Relaxed point defects in ZrO2 (P21/c)

Each is one defect in a periodic cell, named by the atoms that it adds and removes. Nearby atoms may have rearranged, and its site needn't be the most stable one. Unless it was free, the lattice is the bulk crystal's, which may come from another functional.

Ni in place of one Zr atom (NiO48Zr23, charge -3, atomic moments summing to 1 μB), loosely relaxed in r2SCAN:
72
Lattice="6.0163 -5.2254 -5.2712 6.0163 5.2254 -5.2712 3.4307 0 10.5131" pbc="T T T"
O 8.53 0.861 -7.083
Zr 10.335 -0.216 -6.846
Zr 7.36 -2.883 -6.374
Zr 7.324 2.434 -6.37
O 9.091 -1.724 -6.135
O 10.885 1.269 -5.357
O 6.181 3.87 -5.308
O 6.265 -1.268 -5.169
O 11.416 -1.274 -5.163
O 8.084 -3.41 -4.533
O 8.049 1.802 -4.405
Zr 9.784 -2.4 -4.219
Zr 9.788 2.898 -4.145
Zr 6.907 0.202 -3.763
Zr 12.068 0.237 -3.779
O 8.669 -0.83 -3.488
Ni 7.307 -4.607 -3.235
O 5.343 1.283 -2.792
O 10.452 1.355 -2.75
O 5.37 -3.877 -2.713
O 5.859 -1.364 -2.545
O 10.971 -1.329 -2.545
O 5.723 3.741 -2.483
O 2.548 0.851 -1.868
O 7.63 0.788 -1.788
O 12.775 0.828 -1.828
Zr 4.265 -0.249 -1.574
Zr 14.587 -0.21 -1.55
Zr 9.408 -0.224 -1.549
O 7.491 -4.622 -1.229
Zr 6.476 -2.866 -1.086
Zr 6.469 2.374 -1.136
O 8.266 -1.829 -0.881
O 8.299 3.313 -0.908
O 3.076 -1.757 -0.835
O 4.906 1.252 -0.145
O 10.07 1.252 -0.12
O 5.399 -1.264 0.083
O 10.546 -1.26 0.097
O 12.393 1.749 0.796
O 7.203 1.779 0.841
O 7.151 -3.323 0.978
Zr 8.971 -2.403 1.09
Zr 8.969 2.826 1.067
Zr 6.033 0.22 1.52
Zr 11.224 0.227 1.524
O 7.829 -0.794 1.743
O 7.813 4.391 1.739
O 12.935 -0.859 1.756
O 2.733 -0.745 1.811
O 9.675 -3.908 2.429
O 4.477 1.359 2.507
O 9.627 1.362 2.497
O 5.027 -1.354 2.731
O 10.1 -1.358 2.72
O 10.149 3.881 2.665
O 6.807 0.875 3.43
Zr 3.302 -0.218 3.732
Zr 8.536 -0.23 3.711
Zr 5.629 -2.837 4.13
Zr 5.62 2.404 4.136
O 7.338 -1.721 4.4
O 7.289 3.528 4.404
O 9.068 -3.838 4.937
O 9.2 1.231 5.111
O 4.065 1.279 5.125
O 4.524 -1.264 5.341
O 6.414 1.738 6.037
Zr 8.196 -2.491 6.331
Zr 8.169 2.887 6.32
Zr 5.242 0.207 6.73
O 6.96 -0.916 7.028

Ni in place of one Zr atom (NiO48Zr23, charge +1, atomic moments summing to 1 μB), loosely relaxed in r2SCAN:
72
Lattice="6.0163 -5.2254 -5.2712 6.0163 5.2254 -5.2712 3.4307 0 10.5131" pbc="T T T"
O 8.499 0.843 -7.054
Zr 10.276 -0.18 -6.798
Zr 7.383 2.395 -6.355
O 9.09 -1.8 -5.959
O 10.945 1.275 -5.359
O 6.287 -1.222 -5.191
O 11.462 -1.239 -5.133
O 6.247 4.088 -5.019
O 7.037 -3.766 -4.606
O 8.135 1.722 -4.453
Zr 9.846 2.845 -4.171
Zr 4.72 -2.368 -4.111
Zr 10.025 -2.302 -4.139
Zr 4.707 2.856 -4.121
Zr 6.941 0.216 -3.761
Zr 12.131 0.276 -3.739
O 8.656 -0.97 -3.442
O 5.172 -3.867 -2.678
O 5.373 1.326 -2.748
O 10.556 1.356 -2.745
O 5.852 -1.33 -2.536
O 11.049 -1.308 -2.524
O 5.832 3.849 -2.458
O 7.619 -4.366 -2.066
O 7.723 0.881 -1.852
O 12.955 0.979 -1.875
O 2.54 0.916 -1.809
Zr 14.585 -0.251 -1.561
Zr 4.251 -0.211 -1.524
Zr 9.426 -0.224 -1.541
Zr 6.457 -2.863 -1.186
Zr 6.532 2.36 -1.114
O 8.223 -1.754 -0.869
O 3.086 -1.746 -0.818
O 8.213 3.524 -0.812
O 4.902 1.292 -0.108
O 10.092 1.277 -0.136
O 5.416 -1.267 0.092
O 10.554 -1.263 0.086
O 7.326 -3.583 0.656
O 7.267 1.709 0.785
O 12.45 1.707 0.779
Zr 8.968 -2.392 1.029
Zr 8.99 2.83 1.092
Zr 6.066 0.205 1.512
Zr 11.226 0.24 1.501
O 2.652 -0.873 1.786
O 7.758 -0.931 1.82
Ni 0.891 -0.112 1.75
O 12.89 -0.948 1.887
O 7.792 4.31 1.858
O 9.673 -3.867 2.433
O 4.482 1.386 2.484
O 9.65 1.354 2.489
O 4.954 -1.312 2.748
O 10.103 -1.307 2.682
O 10.135 3.888 2.771
O 6.831 0.908 3.408
Zr 3.368 -0.217 3.682
Zr 8.541 -0.192 3.726
Zr 10.823 -2.729 3.972
Zr 5.655 -2.806 4.171
Zr 5.656 2.389 4.162
O 7.353 -1.675 4.49
O 7.387 3.524 4.48
O 9.242 -3.785 5.028
O 4.072 1.264 5.083
O 9.215 1.323 5.134
O 4.54 -1.276 5.385
O 6.401 1.727 6.054
Zr 5.213 0.217 6.756
O 6.928 -0.887 7.1

Ni in place of one Zr atom (NiO96Zr47, charge -2, atomic moments summing to 2 μB), relaxed in r2SCAN:
144
Lattice="-4.2926 10.4509 -5.2517 -4.2926 -10.4509 -5.2517 -6.8782 0 10.5326" pbc="T T T"
Ni -7.564 0.136 -8.772
O -8.771 -1.373 -7.753
O -6.919 -4.347 -7.072
O -6.905 0.873 -6.997
Zr -10.302 -0.206 -6.807
Zr -8.11 -2.829 -6.369
Zr -8.107 2.364 -6.386
O -6.373 -1.757 -6.061
O -6.375 3.489 -6.072
O -4.679 -9.055 -5.519
O -4.533 -3.953 -5.369
O -9.686 1.267 -5.352
O -4.521 1.272 -5.368
O -4.532 6.495 -5.375
O -9.196 -1.267 -5.131
O -7.356 -3.488 -4.424
O -7.367 1.753 -4.418
O -7.342 6.974 -4.433
Zr -5.571 -7.686 -4.151
Zr -10.773 -2.397 -4.154
Zr -5.624 -2.393 -4.152
Zr -5.627 2.829 -4.158
Zr -5.568 8.117 -4.165
Zr -8.517 -5.023 -3.723
Zr -3.392 -5.006 -3.733
Zr -8.543 0.224 -3.724
Zr -3.386 0.22 -3.73
Zr -8.527 5.46 -3.733
Zr -3.387 5.452 -3.733
O -6.798 -6.118 -3.434
O -11.95 -0.878 -3.437
O -6.811 -0.869 -3.441
O -6.807 4.354 -3.442
O -4.962 6.565 -2.752
O -4.997 -9.103 -2.716
O -10.109 -3.888 -2.738
O -4.962 -3.881 -2.74
O -10.116 1.346 -2.727
O -4.979 1.343 -2.746
O -4.459 -6.568 -2.514
O -9.631 -1.35 -2.502
O -4.487 -1.345 -2.51
O -9.633 3.88 -2.499
O -4.484 3.877 -2.513
O -7.783 -4.361 -1.799
O -2.631 -4.346 -1.81
O -12.93 0.857 -1.808
O -7.797 0.867 -1.793
O -2.66 0.866 -1.818
O -7.785 6.094 -1.803
Zr -6.044 -5.456 -1.532
Zr -11.211 -0.228 -1.507
Zr -6.057 -0.218 -1.521
Zr -6.049 5.009 -1.527
Zr -8.976 -2.843 -1.091
Zr -3.804 -2.827 -1.09
Zr -8.984 2.398 -1.081
Zr -3.81 2.393 -1.099
Zr -8.959 7.62 -1.09
O -7.238 -6.963 -0.806
O -12.374 -1.762 -0.814
O -7.241 -1.749 -0.812
O -2.109 -1.709 -0.816
O -7.244 3.486 -0.812
O -2.126 3.525 -0.81
O -7.23 8.708 -0.815
O -10.535 -3.974 -0.103
O -5.392 -3.955 -0.112
O -10.549 1.257 -0.098
O -5.403 1.269 -0.114
O -10.545 6.49 -0.099
O -5.385 6.492 -0.117
O -10.063 -6.502 0.133
O -4.912 -6.488 0.119
O -10.053 -1.275 0.129
O -4.92 -1.266 0.121
O -10.078 3.944 0.136
O -4.923 3.957 0.12
O -8.209 -8.71 0.821
O -13.375 -3.486 0.836
O -8.218 -3.493 0.834
O -13.428 1.723 0.849
O -8.217 1.736 0.83
O -3.079 1.746 0.824
O -8.217 6.956 0.828
Zr -6.476 -7.616 1.108
Zr -11.653 -2.373 1.135
Zr -6.485 -2.401 1.112
Zr -11.731 2.78 1.119
Zr -6.488 2.833 1.109
Zr -9.41 -5.018 1.55
Zr -9.41 0.215 1.542
Zr -4.242 0.22 1.529
Zr -9.42 5.433 1.545
O -7.67 -6.104 1.828
O -12.762 -0.893 1.85
O -7.663 -0.87 1.815
O -2.525 -0.876 1.813
O -7.678 4.348 1.82
O -12.826 4.368 1.831
O -10.975 -3.884 2.534
O -5.819 -3.884 2.522
O -10.967 1.337 2.535
O -5.824 1.342 2.514
O -10.983 6.578 2.531
O -5.343 -1.349 2.749
O -10.482 9.109 2.739
O -10.503 -6.585 2.769
O -10.446 -1.351 2.77
O -10.508 3.878 2.77
O -5.347 3.877 2.751
O -8.647 -4.359 3.467
O -8.638 0.876 3.459
O -3.499 0.864 3.451
O -8.66 6.093 3.462
Zr -12.085 -0.227 3.732
Zr -6.913 -0.222 3.737
Zr -6.928 5.011 3.74
Zr -12.072 -5.459 3.76
Zr -6.92 -5.463 3.757
Zr -12.071 5.005 3.754
Zr -9.853 -8.12 4.219
Zr -9.835 -2.834 4.172
Zr -9.839 2.392 4.168
Zr -4.67 2.389 4.153
Zr -9.849 7.654 4.183
O -8.114 -6.977 4.457
O -8.093 -1.743 4.45
O -8.098 3.481 4.453
O -6.244 1.267 5.136
O -10.942 9.201 5.344
O -10.928 -6.477 5.394
O -10.926 -1.27 5.393
O -5.766 -1.271 5.373
O -10.922 3.959 5.395
O -9.08 -3.48 6.093
O -9.072 1.739 6.091
Zr -7.348 -2.384 6.376
Zr -7.339 2.829 6.38
Zr -5.098 0.217 6.78
O -8.533 -0.871 7.082
O -8.533 4.348 7.082
O -6.664 1.322 7.742
Zr -7.756 -0.196 9.028

Ni in place of one Zr atom (NiO96Zr47), relaxed in r2SCAN:
144
Lattice="-4.2926 10.4509 -5.2517 -4.2926 -10.4509 -5.2517 -6.8782 0 10.5326" pbc="T T T"
Ni -7.579 0.109 -8.677
O -9.122 1.241 -8.092
O -8.631 -1.278 -7.77
O -6.915 -4.328 -7.068
O -6.936 0.823 -7.096
Zr -10.331 -0.216 -6.783
Zr -8.117 2.401 -6.385
Zr -8.079 -2.828 -6.326
O -6.377 3.463 -6.082
O -6.361 -1.731 -6.032
O -4.718 -8.994 -5.567
O -4.538 -3.948 -5.36
O -9.684 1.288 -5.402
O -4.54 1.271 -5.368
O -4.526 6.539 -5.359
O -9.204 -1.262 -5.137
O -7.341 1.708 -4.482
O -7.347 -3.489 -4.419
O -7.333 6.983 -4.421
Zr -5.595 -7.664 -4.179
Zr -5.564 8.136 -4.154
Zr -10.781 -2.402 -4.139
Zr -5.615 -2.396 -4.125
Zr -5.633 2.837 -4.145
Zr -8.532 -5.02 -3.709
Zr -3.399 -5.006 -3.721
Zr -8.538 0.219 -3.723
Zr -3.388 0.225 -3.716
Zr -8.538 5.469 -3.717
Zr -3.396 5.462 -3.714
O -6.818 -6.117 -3.419
O -11.964 -0.889 -3.421
O -6.814 -0.877 -3.421
O -6.82 4.351 -3.436
O -10.122 -3.885 -2.719
O -4.958 -3.886 -2.721
O -10.115 1.342 -2.742
O -4.984 1.357 -2.74
O -4.959 6.634 -2.719
O -4.507 -6.601 -2.506
O -9.632 -1.347 -2.5
O -4.483 -1.342 -2.493
O -9.649 3.883 -2.482
O -4.494 3.906 -2.502
O -2.635 -4.356 -1.793
O -7.792 -4.347 -1.79
O -12.939 0.867 -1.803
O -7.793 0.885 -1.806
O -2.671 0.881 -1.818
O -7.789 6.105 -1.799
Zr -6.066 -5.445 -1.519
Zr -11.215 -0.219 -1.509
Zr -6.063 -0.215 -1.506
Zr -6.063 5.019 -1.507
Zr -8.981 -2.83 -1.078
Zr -3.795 -2.823 -1.07
Zr -8.989 2.398 -1.077
Zr -3.83 2.407 -1.09
Zr -8.982 7.612 -1.079
O -7.256 -6.942 -0.78
O -12.386 -1.745 -0.79
O -7.248 -1.737 -0.791
O -2.047 -1.724 -0.803
O -7.261 3.501 -0.796
O -2.153 3.556 -0.79
O -7.237 8.716 -0.806
O -10.568 -3.948 -0.083
O -5.385 -3.95 -0.098
O -10.564 1.261 -0.09
O -5.405 1.274 -0.101
O -10.557 6.476 -0.089
O -5.382 6.495 -0.098
O -10.074 -6.488 0.138
O -4.906 -6.492 0.123
O -10.07 -1.27 0.141
O -4.911 -1.265 0.136
O -4.936 3.957 0.133
O -10.114 3.926 0.16
O -8.207 -8.726 0.815
O -13.382 -3.471 0.847
O -8.222 -3.5 0.844
O -8.222 1.732 0.831
O -3.07 1.731 0.817
O -8.224 6.952 0.832
O -13.515 1.579 0.928
Zr -6.489 -7.611 1.115
Zr -11.668 -2.389 1.12
Zr -6.489 -2.401 1.125
Zr -6.498 2.836 1.121
Zr -11.738 2.764 1.159
Zr -9.405 0.219 1.538
Zr -4.247 0.222 1.537
Zr -9.431 5.432 1.545
Zr -9.415 -5.015 1.559
O -7.681 -0.881 1.834
O -2.508 -0.886 1.85
O -7.694 4.349 1.837
O -7.698 -6.132 1.869
O -12.866 -0.852 1.87
O -12.859 4.327 1.864
O -10.98 -3.881 2.538
O -5.839 -3.889 2.54
O -10.984 1.324 2.545
O -5.815 1.339 2.523
O -10.995 6.565 2.54
O -10.523 -6.594 2.776
O -10.53 -1.35 2.761
O -5.348 -1.344 2.766
O -10.528 3.865 2.77
O -5.358 3.883 2.761
O -10.507 9.106 2.789
O -3.456 0.905 3.437
O -8.667 -4.382 3.49
O -8.658 0.872 3.463
O -8.673 6.112 3.469
Zr -6.926 -0.222 3.75
Zr -6.933 5.018 3.746
Zr -12.077 -5.451 3.766
Zr -6.946 -5.486 3.784
Zr -12.033 -0.239 3.777
Zr -12.072 5.018 3.764
Zr -9.893 -8.128 4.199
Zr -9.838 -2.847 4.184
Zr -9.837 2.399 4.176
Zr -4.681 2.397 4.162
Zr -9.835 7.649 4.183
O -8.162 -7.013 4.537
O -8.111 -1.748 4.461
O -8.111 3.491 4.458
O -6.251 1.27 5.136
O -10.939 -6.467 5.405
O -10.912 -1.274 5.407
O -5.786 -1.277 5.394
O -10.946 3.977 5.402
O -10.911 9.376 5.48
O -9.085 -3.495 6.104
O -9.092 1.749 6.093
Zr -7.363 -2.386 6.397
Zr -7.353 2.834 6.378
Zr -5.103 0.214 6.784
O -8.54 -0.867 7.092
O -8.547 4.358 7.088
O -6.668 1.319 7.73
Zr -7.773 -0.159 9.032

Ni in place of one Zr atom (NiO96Zr47, charge -1, atomic moments summing to 1 μB), relaxed in r2SCAN:
144
Lattice="-4.2926 10.4509 -5.2517 -4.2926 -10.4509 -5.2517 -6.8782 0 10.5326" pbc="T T T"
Ni -7.577 0.111 -8.675
O -9.134 1.237 -8.076
O -8.766 -1.389 -7.718
O -6.917 -4.341 -7.071
O -6.917 0.836 -7.065
Zr -10.32 -0.235 -6.789
Zr -8.108 2.379 -6.393
Zr -8.105 -2.845 -6.342
O -6.374 3.465 -6.088
O -6.372 -1.744 -6.047
O -4.692 -9.013 -5.554
O -4.536 -3.947 -5.367
O -9.681 1.278 -5.4
O -4.533 1.268 -5.373
O -4.529 6.52 -5.366
O -9.207 -1.268 -5.114
O -7.349 1.718 -4.466
O -7.351 -3.494 -4.412
O -7.339 6.974 -4.426
Zr -5.575 -7.681 -4.179
Zr -5.63 2.827 -4.154
Zr -10.779 -2.404 -4.137
Zr -5.622 -2.398 -4.139
Zr -5.569 8.118 -4.141
Zr -8.524 -5.026 -3.711
Zr -3.392 -5.004 -3.728
Zr -8.54 0.219 -3.726
Zr -3.383 0.221 -3.722
Zr -3.393 5.449 -3.723
Zr -8.533 5.462 -3.729
O -6.809 -6.123 -3.428
O -11.96 -0.891 -3.423
O -6.813 -0.876 -3.43
O -6.819 4.341 -3.441
O -10.116 -3.887 -2.721
O -4.959 -3.889 -2.732
O -10.114 1.343 -2.745
O -4.981 1.344 -2.746
O -4.966 6.561 -2.738
O -4.491 -6.607 -2.516
O -9.632 -1.348 -2.492
O -4.484 -1.347 -2.501
O -9.639 3.881 -2.5
O -4.489 3.879 -2.509
O -7.789 -4.358 -1.789
O -2.638 -4.356 -1.797
O -12.926 0.868 -1.814
O -7.792 0.879 -1.804
O -2.664 0.872 -1.818
O -7.788 6.098 -1.802
Zr -6.054 -5.452 -1.529
Zr -11.211 -0.222 -1.508
Zr -6.059 -0.217 -1.515
Zr -6.056 5.009 -1.52
Zr -8.979 -2.837 -1.081
Zr -3.797 -2.825 -1.078
Zr -8.986 2.401 -1.085
Zr -3.818 2.396 -1.095
Zr -8.973 7.614 -1.084
O -7.246 -6.954 -0.797
O -12.388 -1.743 -0.792
O -7.247 -1.74 -0.801
O -2.07 -1.721 -0.803
O -7.251 3.49 -0.804
O -2.139 3.541 -0.798
O -7.241 8.712 -0.801
O -10.562 -3.952 -0.087
O -5.39 -3.953 -0.106
O -10.551 1.263 -0.102
O -5.401 1.272 -0.108
O -10.554 6.49 -0.094
O -5.388 6.487 -0.103
O -10.069 -6.492 0.133
O -4.905 -6.494 0.112
O -10.07 -1.27 0.14
O -4.917 -1.266 0.128
O -10.082 3.945 0.138
O -4.928 3.954 0.127
O -8.206 -8.722 0.812
O -13.382 -3.477 0.848
O -8.222 -3.492 0.838
O -8.219 1.735 0.828
O -3.066 1.732 0.817
O -8.222 6.951 0.829
O -13.44 1.712 0.855
Zr -6.483 -7.612 1.105
Zr -11.673 -2.378 1.126
Zr -6.487 -2.399 1.117
Zr -11.738 2.78 1.123
Zr -6.494 2.836 1.116
Zr -9.409 0.223 1.536
Zr -4.246 0.222 1.533
Zr -9.429 5.433 1.546
Zr -9.415 -5.015 1.554
O -7.678 -6.11 1.834
O -7.677 -0.877 1.826
O -2.531 -0.889 1.834
O -12.834 4.366 1.842
O -7.687 4.351 1.832
O -12.858 -0.855 1.862
O -10.981 -3.877 2.533
O -5.826 -3.883 2.527
O -10.976 1.334 2.534
O -5.82 1.341 2.518
O -10.991 6.576 2.538
O -10.513 -6.581 2.768
O -10.513 -1.347 2.759
O -5.348 -1.344 2.76
O -10.514 3.878 2.773
O -5.355 3.88 2.757
O -10.496 9.111 2.775
O -3.464 0.896 3.431
O -8.655 -4.361 3.471
O -8.65 0.875 3.458
O -8.668 6.112 3.469
Zr -6.922 -0.222 3.744
Zr -6.935 5.016 3.746
Zr -12.072 -5.455 3.761
Zr -6.924 -5.464 3.761
Zr -12.05 -0.237 3.761
Zr -12.071 5.013 3.757
Zr -9.851 -8.117 4.213
Zr -9.839 -2.841 4.176
Zr -9.84 2.398 4.168
Zr -4.675 2.392 4.154
Zr -9.848 7.656 4.19
O -8.123 -6.97 4.472
O -8.11 -1.739 4.458
O -8.107 3.487 4.455
O -6.246 1.269 5.133
O -10.936 -6.463 5.399
O -10.919 -1.273 5.399
O -5.78 -1.274 5.387
O -10.939 3.966 5.398
O -10.925 9.301 5.449
O -9.085 -3.485 6.096
O -9.083 1.743 6.089
Zr -7.358 -2.382 6.39
Zr -7.344 2.83 6.379
Zr -5.101 0.216 6.781
O -8.536 -0.871 7.094
O -8.542 4.346 7.088
O -6.661 1.319 7.73
Zr -7.76 -0.174 9.041
